Crystal record: Ca4SiBr4 (P-43m)

The formula and the starting structure were drawn at random, so another structure may well be more stable.

We optimised the atoms and lattice with plane-wave LDA in GPAW, keeping the symmetry. We then ran the hybrid HSE06 (VASP) and rSCAN (Quantum ESPRESSO) on the result. For comparison we relaxed it with the machine-learned potential PET-OMAD-S.

Computing times, on virtual CPUs of a shared server
Method | k-points | One run
LDA (GPAW) | 4×4×4 | 3 min on 2 CPUs
rSCAN (Quantum ESPRESSO) | 4×4×4 | not given
HSE06 (VASP) | 2×2×2 | not given
PET-OMAD-S | n/a | under 1 s on 1 CPU
One run is the wall time to compute the 9-atom cell from scratch, at fixed geometry with those k-points, plus any analysis of its bands, orbitals and charges, which differs between methods.

The formation energy's elemental references include the Br2 molecule.

Cubic, P-43m (No. 215), with a = 6.670 Å
Si 1b (1/2, 1/2, 1/2)
Ca 4e (0.256, 0.256, 0.744)
Br 1a (0, 0, 0), 3d (0, 0, 1/2)

Ca has 4 Br at 2.91 to 2.95 and 1 Si at 2.82 Å.

At 0 K, LDA finds no imaginary vibration at the zone centre.

Property | Method and value
Band gap (eV) | LDA gives 0.44, HSE06 gives 1.14, rSCAN gives 0.80
Formation energy (eV/atom) | LDA gives −1.487, PET-OMAD-S gives −1.352
Volume per atom (Å³) | LDA gives 32.97, PET-OMAD-S gives 34.43
Bulk modulus (GPa) | PET-OMAD-S gives 28
Harmonic-mean electron mass (m_e) | LDA gives 0.164
Harmonic-mean hole mass (m_e) | LDA gives 0.43

In LDA the gap is direct; the valence edge is mainly Si p and Ca d.